Relaxed point defects in Ag3SbS4 (Pmn21)

Each is one defect in a periodic cell, named by the atoms that it adds and removes. Nearby atoms may have rearranged, and its site needn't be the most stable one. Unless it was free, the lattice is the bulk crystal's, which may come from another functional.

One S vacancy (Ag24S31Sb8), relaxed in HSE06:
63
Lattice="8.1443 7.1379 -6.7816 16.2886 0 -13.5632 -16.2886 -14.2758 0" pbc="T T T"
S 10.257 -4.782 -19.758
S 18.441 2.418 -19.694
Ag 10.639 -4.449 -17.338
Ag 18.272 2.291 -17.114
Ag 20.454 5.92 -17.062
Ag 12.259 -1.04 -17.044
S 18.227 4.751 -16.313
S 10.079 -2.302 -16.23
S 16.289 0.882 -16.244
Ag 2.12 -9.43 -13.767
Ag 14.169 4.846 -13.767
Sb 4.089 -5.908 -13.682
Ag 6.063 -2.257 -13.681
Ag 10.226 -2.257 -13.681
Ag 16.289 0.844 -13.657
Sb 12.206 1.248 -13.7
Ag 8.144 -6.006 -13.047
S 2.146 -4.784 -12.974
S 14.176 2.356 -12.976
S 5.992 -4.72 -12.912
S 12.243 -0.942 -12.859
S 10.296 2.374 -12.891
S 4.124 -8.104 -12.844
S 0 -8.48 -12.634
S 8.144 -1.252 -12.621
Ag -2.495 -11.587 -10.556
Ag 1.942 -4.777 -10.43
Sb 0 -8.365 -10.289
Ag 6.161 -4.847 -10.333
Sb 8.144 -1.259 -10.272
Ag 3.979 -1.218 -10.281
Ag 10.211 2.232 -10.339
Ag 12.174 6.097 -10.263
S 1.862 -2.41 -9.564
S 0 -6.166 -9.481
S 6.206 -2.387 -9.531
S 8.144 0.949 -9.464
S 10.089 4.705 -9.521
S -1.934 -9.44 -9.448
S -3.992 -13.103 -9.261
S 4.039 -5.829 -9.265
Ag -2.061 -2.343 -7.077
Ag 2.061 -2.343 -7.077
Ag -6.101 -9.43 -6.964
Ag 6.101 4.846 -6.964
Ag 0 -6.035 -6.9
Sb -4.061 -5.889 -6.919
Ag 8.144 1.01 -6.883
Sb 4.056 1.23 -6.9
S 5.998 2.354 -6.192
S -4.099 -8.08 -6.078
S -2.152 -4.764 -6.109
S 4.02 -0.966 -6.062
S 0 -1.341 -5.857
S -8.144 -8.545 -5.788
Ag -10.087 -11.915 -3.649
Ag -2.067 -4.906 -3.557
Sb 0 -1.334 -3.497
Sb -8.144 -8.119 -3.408
S -10.007 -9.548 -2.782
S -1.945 -2.433 -2.739
S -12.183 -12.967 -2.483
S -4.152 -5.965 -2.48

W in place of one Sb atom (Ag18S24Sb5W, charge +1), relaxed in r2SCAN:
48
Lattice="0 7.1066 -6.7607 8.0635 0 -6.7607 -8.0635 -7.1066 -6.7607" pbc="T T T"
Ag 1.977 2.249 -17.158
Sb 0.003 -1.258 -17.041
S -1.944 -2.383 -16.266
S 0.004 0.957 -16.173
Ag -2.092 -2.24 -13.762
Ag 2.017 -2.224 -13.751
Ag 5.97 4.779 -13.747
Ag 0.01 -6.033 -13.578
Ag 0 1.061 -13.631
Sb 4.019 1.232 -13.622
Sb -4.024 1.268 -13.626
S -2.072 -4.672 -12.881
S 2.059 2.372 -12.86
S -4.019 -0.948 -12.764
S -2.052 2.365 -12.845
S -0.018 -1.28 -12.439
Ag -6.097 -4.881 -10.381
Ag -1.939 -4.795 -10.367
Ag -1.922 2.242 -10.313
Ag 1.951 2.25 -10.328
Ag 6.136 2.286 -10.339
W -0.014 -1.306 -10.224
Ag -4.095 -1.072 -10.21
Ag 4.039 -1.078 -10.205
Ag 4 6.049 -10.182
S -6.143 -2.435 -9.484
S -1.864 -2.318 -9.5
S 1.811 -2.337 -9.48
S -1.938 4.687 -9.505
S 1.93 4.687 -9.514
S 0.014 0.767 -9.441
S 4.031 1.281 -9.251
S -4.004 -5.781 -9.239
S -4.017 1.291 -9.235
Ag 2.063 4.876 -7.007
Ag -2.116 -2.332 -6.937
Ag 2.146 -2.294 -6.9
Sb 4.038 1.279 -6.872
Ag 0.035 1.125 -6.811
S -5.973 -4.668 -6.124
S -2.093 2.37 -6.108
S 2.093 2.446 -6.125
S -4.061 -0.989 -6.013
S 4.079 -0.93 -6.008
S -0.012 -1.287 -5.915
S -0.021 5.809 -5.888
Sb -0.008 -1.263 -3.531
S -0.004 0.935 -2.642

W in place of one Sb atom (Ag18S24Sb5W, charge -1), loosely relaxed in r2SCAN:
48
Lattice="0 7.1066 -6.7607 8.0635 0 -6.7607 -8.0635 -7.1066 -6.7607" pbc="T T T"
Ag 2.005 2.274 -17.105
Sb -0.024 -1.269 -16.93
S -1.982 -2.387 -16.185
S 0.028 0.96 -16.096
Ag -2.057 -2.251 -13.656
Ag 1.934 -2.169 -13.665
Ag 5.975 4.721 -13.67
Sb -4.054 1.245 -13.587
Sb 4.046 1.229 -13.569
Ag -0.009 -6.059 -13.517
Ag 0.051 0.993 -13.525
S 2.089 2.444 -12.891
S -2.099 -4.698 -12.823
S -2.076 2.324 -12.811
S -4.061 -0.965 -12.728
S -0.055 -1.297 -12.388
Ag 2.042 2.394 -10.354
Ag -6.182 -4.91 -10.276
Ag -1.907 -4.827 -10.294
Ag 6.213 2.239 -10.268
Ag -1.969 2.387 -10.256
Ag -4.117 -1.085 -10.152
Ag 4.183 -1.081 -10.192
W 0 -1.275 -10.08
Ag 3.917 6.019 -10.085
S -1.942 -2.356 -9.688
S 1.936 -2.312 -9.679
S 0.052 0.912 -9.703
S -6.151 -2.435 -9.406
S 1.867 4.736 -9.417
S -1.863 4.751 -9.391
S -4.015 -5.787 -9.2
S -3.999 1.272 -9.186
S 4.031 1.288 -9.205
S -0.055 -1.288 -7.338
Ag 1.97 4.911 -6.951
Ag -2.139 -2.423 -6.797
Ag 2.138 -2.191 -6.757
Sb 4.02 1.262 -6.829
Ag 0.198 1.038 -6.663
S -5.986 -4.67 -6.088
S -2.029 2.301 -6.051
S -4.057 -1.005 -5.987
S 2.099 2.467 -6.025
S 4.116 -0.938 -5.917
S -0.067 5.815 -5.775
Sb -0.005 -1.213 -3.768
S 0 0.876 -2.511

W in place of one Sb atom (Ag18S24Sb5W, atomic moments summing to 0.7 μB), loosely relaxed in r2SCAN:
48
Lattice="0 7.1066 -6.7607 8.0635 0 -6.7607 -8.0635 -7.1066 -6.7607" pbc="T T T"
Ag 2.003 2.267 -17.088
Sb -0.004 -1.263 -16.923
S -1.965 -2.383 -16.194
S 0.032 0.965 -16.072
Ag -2.074 -2.303 -13.686
Ag 5.971 4.799 -13.688
Ag 1.887 -2.197 -13.633
Sb -4.065 1.24 -13.573
Sb 4.038 1.222 -13.596
Ag -0.039 -6.065 -13.498
Ag -0.041 0.958 -13.512
S 2.057 2.351 -12.874
S -2.149 -4.73 -12.781
S -2.102 2.353 -12.791
S -4.03 -0.971 -12.707
S -0.117 -1.338 -12.326
Ag 2.146 2.481 -10.353
Ag -6.152 -4.894 -10.282
Ag -1.911 -4.81 -10.276
Ag 6.271 2.249 -10.279
Ag -4.073 -1.096 -10.153
Ag 4.287 -1.034 -10.19
Ag -1.926 2.389 -10.245
W 0.108 -1.219 -10.063
Ag 3.947 6.042 -10.142
S 2.033 -2.259 -9.688
S 0.166 0.964 -9.697
S -1.875 -2.343 -9.61
S -6.131 -2.422 -9.38
S -1.794 4.758 -9.404
S 1.929 4.766 -9.349
S -4.005 -5.786 -9.183
S -3.974 1.278 -9.206
S 4.082 1.311 -9.201
S -0.129 -1.314 -7.39
Ag -2.298 -2.428 -7.051
Ag 2.016 4.852 -6.863
Ag 2.032 -2.32 -6.797
Ag -0.002 1.084 -6.779
Sb 3.977 1.237 -6.834
S -6.004 -4.686 -6.065
S -4.084 -0.996 -5.976
S 3.988 -0.994 -5.972
S -2.09 2.363 -6.042
S 2.011 2.372 -6.048
S -0.057 5.807 -5.765
Sb 0.085 -1.19 -3.719
S 0.032 0.899 -2.489

Bi in place of one S atom (Ag18BiS23Sb6, charge -1), relaxed in r2SCAN:
48
Lattice="0 7.1066 -6.7607 8.0635 0 -6.7607 -8.0635 -7.1066 -6.7607" pbc="T T T"
Sb 0.002 -1.213 -17.193
S 0.062 0.994 -16.342
Ag -2.357 -2.471 -14.165
Ag 0.251 1.094 -13.766
Sb 4.082 1.342 -13.651
Ag 6.043 4.881 -13.717
Ag 0.153 -5.715 -13.407
Sb -4.227 1.281 -13.402
Bi 0.104 -1.69 -13.091
S -1.951 2.047 -12.864
S -2.22 -4.701 -12.834
S 1.664 -3.799 -12.834
S -3.834 -1.054 -12.778
S 2.163 2.471 -12.805
Ag 1.988 -4.593 -10.442
Ag -1.982 2.189 -10.372
Ag -5.979 -5.153 -10.343
Ag -1.974 -4.71 -10.276
Ag 1.917 2.122 -10.325
Ag 6.216 2.213 -10.35
Sb -0.037 -1.265 -10.222
Ag -4.02 -1.145 -10.224
Ag 3.901 -1.082 -10.097
Ag 3.81 6.109 -10.071
S 6.045 4.737 -9.866
S -6.22 -2.57 -9.727
S -2.052 4.66 -9.468
S 1.863 4.602 -9.435
S -1.96 -2.366 -9.282
S -0.056 0.934 -9.3
S -4.111 1.287 -9.273
S 1.878 -2.319 -9.233
S 4.064 1.322 -9.219
S -3.947 -5.821 -9.082
Ag -5.165 -1.98 -7.597
Ag 2.224 4.808 -6.902
Ag -2.214 -2.666 -6.772
Sb 3.978 1.197 -6.839
Ag 1.982 -2.12 -6.743
Ag -0.006 0.938 -6.743
S 2.017 2.331 -6.086
S -2.023 2.441 -6.129
S 0.075 6.007 -6.041
S 4.067 -0.988 -5.925
S -3.837 -0.821 -5.908
S -0.173 -1.373 -5.757
Sb -0.076 -1.321 -3.391
S -0.009 0.885 -2.519

Bi in place of one S atom (Ag18BiS23Sb6, charge +1), loosely relaxed in r2SCAN:
48
Lattice="0 7.1066 -6.7607 8.0635 0 -6.7607 -8.0635 -7.1066 -6.7607" pbc="T T T"
Sb 0.065 -1.293 -17.209
S 0.091 0.92 -16.357
Ag -2.434 -2.638 -14.223
Ag 0.005 1.399 -13.897
Sb 3.997 1.336 -13.691
Ag 6.093 4.837 -13.706
Ag 0.017 -5.959 -13.525
Sb -4.198 1.195 -13.416
Bi 0.061 -1.699 -13.136
S -2.083 2.278 -12.865
S -2.166 -4.743 -12.783
S 1.274 -3.874 -12.764
S 2.023 2.386 -12.802
S -3.542 -1.063 -12.695
S 3.928 -0.828 -12.626
Ag 1.953 -4.529 -10.377
Ag 6.237 2.149 -10.399
Ag -2.018 2.197 -10.368
Ag 1.958 2.156 -10.269
Ag -1.946 -4.753 -10.212
Ag -3.961 -1.231 -10.166
Sb -0.012 -1.235 -10.13
Ag 3.841 6.058 -10.093
Ag 3.968 -1.092 -9.977
S 6.089 4.682 -9.894
S -6.13 -2.647 -9.769
S -2.016 4.658 -9.46
S 1.894 4.605 -9.408
S -1.892 -2.42 -9.251
S -0.064 0.98 -9.311
S -4.15 1.237 -9.314
S 1.908 -2.28 -9.183
S 4.102 1.355 -9.201
S -3.892 -5.886 -9.067
Ag -5.297 -2.031 -7.593
Ag 2.52 4.862 -6.91
Sb 3.978 1.204 -6.831
Ag -2.343 -2.405 -6.704
Ag 0.009 0.966 -6.749
Ag 2.03 -2.208 -6.628
S -2.094 2.376 -6.138
S 2.045 2.366 -6.102
S 0.225 5.836 -6.056
S 4.121 -0.986 -5.948
S -0.166 -1.346 -5.762
Ag 2.185 1.874 -3.628
Sb -0.049 -1.326 -3.395
S 0.043 0.897 -2.581

Bi in place of one S atom (Ag18BiS23Sb6, atomic moments summing to 0.7 μB), loosely relaxed in r2SCAN:
48
Lattice="0 7.1066 -6.7607 8.0635 0 -6.7607 -8.0635 -7.1066 -6.7607" pbc="T T T"
Sb 0.034 -1.25 -17.212
S 0.09 0.962 -16.362
Ag -2.407 -2.556 -14.165
Ag 0.113 1.261 -13.852
Sb 4.054 1.321 -13.672
Ag 6.044 4.859 -13.738
Ag 0.128 -5.809 -13.474
Sb -4.233 1.248 -13.416
Bi 0.098 -1.673 -13.106
S -2.013 2.141 -12.854
S -2.179 -4.728 -12.809
S 1.502 -3.807 -12.815
S -3.75 -1.063 -12.753
S 2.095 2.39 -12.807
Ag 1.989 -4.559 -10.423
Ag -1.991 2.206 -10.355
Ag 6.228 2.208 -10.373
Ag 1.932 2.148 -10.299
Ag -1.954 -4.743 -10.246
Sb -0.005 -1.253 -10.197
Ag -4.005 -1.17 -10.2
Ag 3.934 -1.08 -10.069
Ag 3.838 6.095 -10.097
S -6.182 -2.604 -9.759
S 6.079 4.725 -9.849
S -2.033 4.663 -9.483
S 1.883 4.613 -9.438
S -1.92 -2.387 -9.297
S -0.056 0.949 -9.308
S -4.121 1.27 -9.29
S 1.906 -2.307 -9.202
S 4.085 1.339 -9.226
S -3.929 -5.842 -9.084
Ag -5.165 -2.082 -7.617
Sb 3.978 1.22 -6.851
Ag 2.29 4.837 -6.908
Ag -2.215 -2.556 -6.76
Ag 2.039 -2.204 -6.678
Ag -0.014 0.976 -6.749
S -2.064 2.429 -6.135
S 2.029 2.355 -6.096
S 0.103 5.947 -6.058
S 4.098 -0.965 -5.946
S -3.955 -0.847 -5.912
S -0.135 -1.348 -5.777
Ag 2.113 1.921 -3.603
Sb -0.058 -1.318 -3.409
S 0.007 0.892 -2.552

Zr in place of one Sb atom (Ag18S24Sb5Zr, charge -1), relaxed in r2SCAN:
48
Lattice="0 7.1066 -6.7607 8.0635 0 -6.7607 -8.0635 -7.1066 -6.7607" pbc="T T T"
Ag 1.94 2.309 -17.139
Sb -0.007 -1.268 -17.019
S -1.967 -2.4 -16.284
S 0.008 0.942 -16.172
Ag 2.045 -2.216 -13.752
Ag 5.952 4.791 -13.75
Ag -2.078 -2.268 -13.748
Ag 0.021 -6.033 -13.552
Ag 0.01 1.056 -13.555
Sb 4.016 1.241 -13.641
Sb -4.03 1.253 -13.627
S -2.082 -4.699 -12.876
S 2.087 2.41 -12.869
S -4.039 -0.96 -12.775
S -2.086 2.368 -12.831
S -0.022 -1.307 -12.663
Ag -6.061 -4.87 -10.352
Ag 1.928 2.188 -10.371
Ag -1.883 -4.774 -10.346
Ag -1.926 2.251 -10.301
Ag 6.176 2.272 -10.332
Zr -0.016 -1.289 -10.249
Ag -4.032 -1.109 -10.206
Ag 3.97 -1.053 -10.193
Ag 3.989 6.036 -10.185
S -6.133 -2.426 -9.511
S -2.013 -2.423 -9.467
S 1.981 -2.421 -9.467
S -1.96 4.739 -9.504
S 1.943 4.669 -9.508
S 0.002 0.959 -9.359
S -3.985 -5.82 -9.241
S -4.043 1.269 -9.247
S 4.057 1.327 -9.245
Ag -2.096 -2.32 -6.982
Ag 2.077 -2.244 -6.986
Ag 2.056 4.852 -7.003
Sb 4.037 1.267 -6.874
Ag 0.008 1.118 -6.837
S -5.966 -4.665 -6.138
S -2.11 2.39 -6.091
S 2.104 2.427 -6.095
S -4.023 -0.957 -6.001
S 4.049 -0.934 -5.998
S -0.019 -1.277 -5.875
S -0.03 5.799 -5.879
Sb 0.002 -1.273 -3.504
S 0.029 0.934 -2.619

Zr in place of one Sb atom (Ag18S24Sb5Zr, charge +1), loosely relaxed in r2SCAN:
48
Lattice="0 7.1066 -6.7607 8.0635 0 -6.7607 -8.0635 -7.1066 -6.7607" pbc="T T T"
Ag 1.753 2.343 -17.162
Sb 0.026 -1.326 -17.026
S -1.963 -2.418 -16.317
S 0 0.877 -16.109
Ag 2.138 -2.328 -13.883
Ag -2.101 -2.264 -13.805
Ag 5.951 4.79 -13.729
Ag 0.03 -6.036 -13.565
Sb 3.985 1.25 -13.636
Sb -4.025 1.258 -13.631
Ag -0.008 1.009 -13.496
S -2.111 -4.694 -12.941
S 0.057 -1.414 -12.831
S -3.961 -0.947 -12.761
S -2.052 2.353 -12.83
S 2.033 2.374 -12.821
Ag -1.983 -5.472 -10.632
Zr 0.291 -1.499 -10.486
Ag 2.561 2.764 -10.457
Ag 6.062 2.238 -10.352
Ag 4.203 -1.201 -10.318
Ag -2.068 2.273 -10.311
Ag -4.228 -0.883 -10.244
Ag 4.127 6.243 -10.199
S -6.075 -2.494 -9.614
S -1.815 4.646 -9.455
S 2.19 -2.461 -9.45
S 2.07 4.898 -9.363
S 3.985 1.14 -9.298
S -4.043 -5.603 -9.237
S -1.843 -1.451 -9.191
S -0.705 0.35 -9.168
S -4.193 1.419 -9.229
Ag 2.162 -2.309 -6.953
Sb 3.997 1.244 -6.923
Ag -2.054 -2.399 -6.815
Ag 2.082 4.897 -6.844
Ag -0.013 1.062 -6.673
S 2.042 2.412 -6.206
S -5.967 -4.689 -6.131
S -4.041 -0.975 -6.062
S -2.13 2.389 -6.108
S 4.074 -0.929 -5.996
S -0.047 5.812 -5.871
S 0.071 -1.359 -5.844
Ag 1.861 2.162 -3.714
Sb 0.072 -1.251 -3.481
S -0.051 0.956 -2.619

Zr in place of one Sb atom (Ag18S24Sb5Zr, atomic moments summing to 0.8 μB), relaxed in r2SCAN:
48
Lattice="0 7.1066 -6.7607 8.0635 0 -6.7607 -8.0635 -7.1066 -6.7607" pbc="T T T"
Ag 1.986 2.297 -17.1
Sb -0.006 -1.257 -17.021
S -1.967 -2.394 -16.288
S 0.009 0.973 -16.189
Ag -2.053 -2.303 -13.757
Ag 2.03 -2.232 -13.755
Ag 5.966 4.789 -13.733
Ag 0.041 -6.016 -13.568
Ag 0.018 1.038 -13.597
Sb -4.028 1.249 -13.624
Sb 4.033 1.234 -13.635
S -2.091 -4.718 -12.868
S 2.085 2.39 -12.862
S -4.015 -0.984 -12.793
S -2.072 2.355 -12.833
S -0.022 -1.312 -12.657
Ag 1.922 2.239 -10.355
Ag -6.055 -4.861 -10.346
Ag -1.916 -4.743 -10.338
Zr 0.002 -1.297 -10.252
Ag -1.933 2.283 -10.296
Ag 6.133 2.265 -10.309
Ag -4.049 -1.124 -10.243
Ag 3.97 -1.058 -10.236
Ag 3.976 6.032 -10.2
S -6.138 -2.423 -9.509
S -2.01 -2.396 -9.455
S 1.999 -2.426 -9.452
S -1.966 4.745 -9.492
S 1.928 4.692 -9.484
S 0 0.982 -9.382
S -3.992 -5.83 -9.238
S -3.999 1.239 -9.248
S 4.024 1.308 -9.244
Ag -2.097 -2.342 -6.967
Ag 2.081 -2.265 -6.972
Ag 2.051 4.865 -6.973
Ag 0.015 1.133 -6.871
Sb 4.02 1.26 -6.868
S -5.951 -4.668 -6.109
S -2.102 2.388 -6.077
S 2.089 2.431 -6.092
S -4.024 -0.977 -6.02
S 4.04 -0.956 -6.001
S -0.018 -1.266 -5.886
S -0.038 5.821 -5.882
Sb -0.011 -1.254 -3.513
S 0.017 0.954 -2.632

C in place of one S atom (Ag18CS23Sb6, charge -2), loosely relaxed in r2SCAN:
48
Lattice="0 7.1066 -6.7607 8.0635 0 -6.7607 -8.0635 -7.1066 -6.7607" pbc="T T T"
Ag 2.063 2.431 -17.255
Sb 0.004 -1.231 -17.062
S -1.904 -2.353 -16.228
S 0.116 0.999 -16.227
Ag 1.378 -1.935 -13.818
Ag 5.968 4.803 -13.768
Ag 0.024 0.549 -13.667
Sb 4.056 1.247 -13.705
Sb -4.201 1.229 -13.502
Ag 0.191 -5.852 -13.417
Ag -1.812 -2.405 -12.999
S -1.989 2.125 -12.975
S 2.092 2.372 -12.975
S 1.957 -4.174 -12.95
S -3.93 -1.151 -12.874
S -2.107 -4.805 -12.777
C -0.122 -1.254 -12.52
Sb 0.06 -1.238 -10.463
Ag 1.977 2.131 -10.483
Ag -1.887 2.265 -10.475
Ag -6.038 -4.873 -10.317
Ag -3.984 -1.108 -10.302
Ag 3.984 -0.963 -10.324
Ag 6.255 2.358 -10.332
Ag -1.905 -4.739 -10.143
Ag 4.019 6.029 -10.13
S -6.118 -2.379 -9.491
S 1.931 4.632 -9.541
S -1.985 4.722 -9.538
S -1.866 -2.309 -9.402
S 1.986 -2.314 -9.449
S 0.01 0.949 -9.413
S -4.004 1.3 -9.328
S -4.002 -5.835 -9.184
S 4.094 1.365 -9.25
Ag 2.022 -2.216 -6.964
Ag 2.066 4.841 -7.023
Ag -2.176 -2.52 -6.871
Ag 0.029 0.991 -6.861
Sb 4.005 1.234 -6.865
S -4.079 -0.967 -6.128
S -2.057 2.381 -6.133
S 2.05 2.382 -6.097
S 4.027 -0.983 -5.997
S -0.089 -1.337 -5.859
S -0.009 5.918 -5.935
Sb -0.005 -1.276 -3.492
S 0.025 0.917 -2.581

C in place of one S atom (Ag18CS23Sb6), loosely relaxed in r2SCAN:
48
Lattice="0 7.1066 -6.7607 8.0635 0 -6.7607 -8.0635 -7.1066 -6.7607" pbc="T T T"
Sb 0.163 -1.301 -17.094
S -0.098 1.019 -16.645
Ag 1.902 2.476 -16.6
S -1.776 -2.468 -16.35
Ag 0.226 1.528 -14.234
Ag -2.06 -2.315 -13.901
Sb 4.086 1.301 -13.697
Ag 6.052 4.848 -13.739
Ag 1.767 -1.838 -13.554
Sb -4.164 1.343 -13.428
S -2.258 -4.907 -13.009
S -1.898 2.216 -13.022
S 2.103 2.341 -12.824
S -3.759 -0.963 -12.743
S -0.03 -3.066 -12.397
C -0.532 -2.184 -11.031
Sb 0.956 -0.613 -10.825
Ag -1.594 2.118 -10.574
Ag -2.408 -4.911 -10.471
Ag -5.846 -4.717 -10.282
Ag 4.493 -1.058 -10.303
Ag -3.981 -0.963 -10.252
Ag 6.133 2.11 -10.271
Ag 4.254 6.021 -10.342
Ag 1.665 2.34 -10.144
S -1.744 -2.527 -9.95
S 2.313 -2.225 -9.551
S -1.687 4.61 -9.482
S 2.164 4.717 -9.541
S -5.992 -2.307 -9.316
S 3.915 1.275 -9.338
S -3.886 1.419 -9.307
S -4.084 -6.017 -9.08
S -0.102 0.774 -9.137
Ag 1.896 -2.431 -7.107
Ag 7.431 0.457 -6.992
Sb 3.868 1.081 -6.967
Ag 2.497 4.786 -7.045
Ag -0.005 1.166 -6.631
Ag -2.118 -2.492 -6.39
S 3.971 -1.125 -6.108
S -4.003 -0.957 -6.15
S 2.096 2.406 -6.062
S -2.105 2.434 -6.019
S 0.041 -1.256 -5.852
S 0.264 5.523 -5.921
Sb 0.191 -1.278 -3.482
S 0.115 0.929 -2.619

C in place of one S atom (Ag18CS23Sb6, charge +2), loosely relaxed in r2SCAN:
48
Lattice="0 7.1066 -6.7607 8.0635 0 -6.7607 -8.0635 -7.1066 -6.7607" pbc="T T T"
Ag 2.273 2.382 -17.19
Sb -0.006 -1.299 -16.97
S 0.193 0.979 -16.331
S -1.934 -2.298 -15.981
Ag 0.125 1.68 -13.972
Sb -3.988 1.276 -13.703
Ag 5.864 4.741 -13.696
Ag 0.129 -6.18 -13.555
Sb 4.05 1.369 -13.621
Ag -1.887 -2.258 -13.4
S -1.978 -4.804 -12.97
S -2.014 2.345 -12.869
S -4.051 -0.933 -12.844
S 2.132 2.598 -12.837
S 3.786 -0.804 -12.623
C -1.339 -2.041 -11.345
Sb 0.873 -0.714 -10.921
Ag -2.018 -5.408 -10.546
Ag -4.648 -0.647 -10.374
Ag -1.595 2.228 -10.352
Ag 1.798 2.235 -10.335
Ag 6.158 2.406 -10.247
Ag 4.083 6.113 -10.184
S -1.972 -2.609 -10.05
Ag 4.099 -1.188 -9.936
S -6.136 -2.521 -9.587
S 1.906 -2.381 -9.515
S -1.859 4.633 -9.451
S 2.011 4.71 -9.548
S -4.101 -5.683 -9.298
S 0.052 0.769 -9.251
S 4.049 1.308 -9.326
S -3.803 1.366 -9.236
Ag -5.501 -2.401 -7.217
Ag 1.968 4.938 -7.055
Ag 2.001 -2.068 -7.02
Sb 4.059 1.266 -6.972
Ag 0.138 1.1 -6.666
S -5.924 -4.698 -6.168
S 2.174 2.51 -6.197
Ag -2.414 -2.35 -6.094
S 4.028 -0.894 -6.007
S -2.025 2.366 -6.027
S -0.12 -1.298 -5.849
S -0.094 5.71 -5.821
Ag 1.806 2.118 -3.792
Sb 0.031 -1.272 -3.475
S -0.012 0.925 -2.594

C in place of one S atom (Ag18CS23Sb6, charge -1, atomic moments summing to 0.7 μB), loosely relaxed in r2SCAN:
48
Lattice="0 7.1066 -6.7607 8.0635 0 -6.7607 -8.0635 -7.1066 -6.7607" pbc="T T T"
Ag 2.032 2.376 -17.173
Sb 0.025 -1.233 -17.03
S -1.914 -2.367 -16.235
S 0.074 0.977 -16.183
Sb 3.999 1.217 -13.695
Ag 5.983 4.755 -13.722
Ag -1.618 -2.165 -13.631
Ag 1.459 -2.081 -13.636
Sb -4.094 1.236 -13.588
Ag 0.109 -5.915 -13.452
Ag 0.01 0.675 -13.537
S 2.02 2.334 -12.957
S -3.837 -1.059 -12.862
S -2.021 2.26 -12.936
S -2.088 -4.658 -12.84
C -0.062 -1.222 -12.489
Sb 0.001 -1.26 -10.412
Ag 1.965 2.204 -10.431
Ag -1.913 2.303 -10.416
Ag -6.051 -4.839 -10.341
Ag -1.898 -4.79 -10.263
Ag -4.03 -1.13 -10.294
Ag 3.962 -1.058 -10.329
Ag 6.197 2.304 -10.331
Ag 3.985 6.028 -10.166
S -1.914 -2.366 -9.462
S -1.986 4.735 -9.499
S 1.917 4.658 -9.482
S -6.128 -2.38 -9.424
S 1.931 -2.345 -9.427
S -0.008 0.935 -9.432
S -4.008 1.278 -9.305
S 4.065 1.313 -9.263
S -4.002 -5.82 -9.229
Ag -2.165 -2.406 -6.912
Ag 2.037 -2.231 -6.922
Ag 0.025 1.001 -6.893
Sb 4.046 1.283 -6.882
Ag 2.143 4.878 -6.94
S -5.991 -4.43 -6.145
S -4.171 -1.021 -6.15
S -2.113 2.322 -6.108
S 2.068 2.393 -6.116
S 4.069 -0.937 -6.011
S 0.006 5.847 -5.887
S -0.076 -1.32 -5.841
Sb -0.012 -1.262 -3.467
S 0.026 0.938 -2.585

C in place of one S atom (Ag18CS23Sb6, charge +1, atomic moments summing to 0.7 μB), loosely relaxed in r2SCAN:
48
Lattice="0 7.1066 -6.7607 8.0635 0 -6.7607 -8.0635 -7.1066 -6.7607" pbc="T T T"
Ag 1.985 2.241 -17.16
Sb 0.008 -1.265 -17.049
S -1.956 -2.365 -16.192
S 0.021 0.934 -16.144
Ag -1.479 -1.905 -13.762
Ag 1.488 -1.847 -13.719
Sb -3.984 1.233 -13.659
Sb 3.965 1.221 -13.673
Ag 5.96 4.724 -13.695
Ag 0.019 -6.016 -13.516
Ag 0.017 0.727 -13.471
S -2.043 -4.624 -12.907
S 3.789 -1.049 -12.88
S -2.003 2.326 -12.895
S 1.986 2.358 -12.927
S -3.782 -1.035 -12.834
C -0.048 -1.152 -12.413
Ag -6.059 -4.898 -10.381
Ag -1.868 -4.797 -10.383
Ag 1.997 2.289 -10.39
Sb -0.024 -1.23 -10.281
Ag 3.972 -1.114 -10.269
Ag -1.904 2.336 -10.343
Ag 6.14 2.292 -10.288
Ag -4.096 -1.137 -10.232
Ag 3.968 6.029 -10.208
S -1.97 -2.379 -9.51
S 1.903 -2.427 -9.525
S -1.982 4.736 -9.474
S 1.916 4.691 -9.462
S -6.151 -2.436 -9.405
S 0.018 0.977 -9.414
S -3.964 -5.809 -9.266
S -4.006 1.267 -9.277
S 4.043 1.259 -9.262
Ag -2.174 -2.325 -6.958
Ag 2.045 -2.23 -6.991
Sb 4.077 1.281 -6.887
Ag 2.199 4.887 -6.932
Ag 0.044 1.016 -6.848
S -5.913 -4.719 -6.139
S -2.141 2.28 -6.074
S 2.111 2.407 -6.124
S 4.054 -0.945 -6.026
S -0.084 -1.327 -5.859
S 0.021 5.779 -5.893
Sb -0.021 -1.256 -3.479
S 0.024 0.951 -2.615

N in place of one S atom (Ag18NS23Sb6, charge -1), loosely relaxed in r2SCAN:
48
Lattice="0 7.1066 -6.7607 8.0635 0 -6.7607 -8.0635 -7.1066 -6.7607" pbc="T T T"
Ag 1.614 2.029 -17.064
Sb -0.009 -1.052 -16.935
S -1.951 -2.33 -16.248
N 0.004 0.758 -16.232
Ag -0.01 1.08 -14.024
Ag 2.018 -2.231 -13.754
Ag -2.053 -2.318 -13.718
Sb 4.023 1.256 -13.655
Ag 5.957 4.82 -13.694
Sb -4.019 1.275 -13.632
Ag 0.054 -5.981 -13.503
S -2.016 2.339 -12.882
S 2.045 2.363 -12.911
S -2.105 -4.715 -12.788
S -4.018 -0.937 -12.769
S -0.017 -1.168 -12.659
Ag 1.97 2.216 -10.4
Ag -6.036 -4.828 -10.349
Sb -0.006 -1.275 -10.294
Ag -1.931 2.254 -10.348
Ag 6.207 2.361 -10.3
Ag -1.535 -4.955 -10.226
Ag -4.057 -1.06 -10.159
Ag 3.956 -1.091 -10.167
Ag 3.995 6.092 -10.159
S -1.945 -2.451 -9.555
S 1.904 -2.501 -9.548
S -6.156 -2.379 -9.494
S -1.956 4.717 -9.482
S 1.933 4.688 -9.495
S 0.001 0.916 -9.372
S 4.074 1.305 -9.254
S -4.092 1.355 -9.265
S -3.913 -5.727 -9.246
Ag -2.124 -2.354 -7.013
Ag 2.056 -2.283 -7.027
Ag 2.023 4.927 -6.967
Sb 4.033 1.282 -6.868
Ag 0.026 1.073 -6.774
S -2.099 2.393 -6.093
S 2.088 2.452 -6.12
S -5.919 -4.649 -6.039
S -4.011 -0.95 -6.018
S 3.992 -0.933 -6.013
S -0.036 -1.317 -5.873
S -0.048 5.853 -5.826
Sb -0.007 -1.256 -3.493
S 0.042 0.952 -2.621
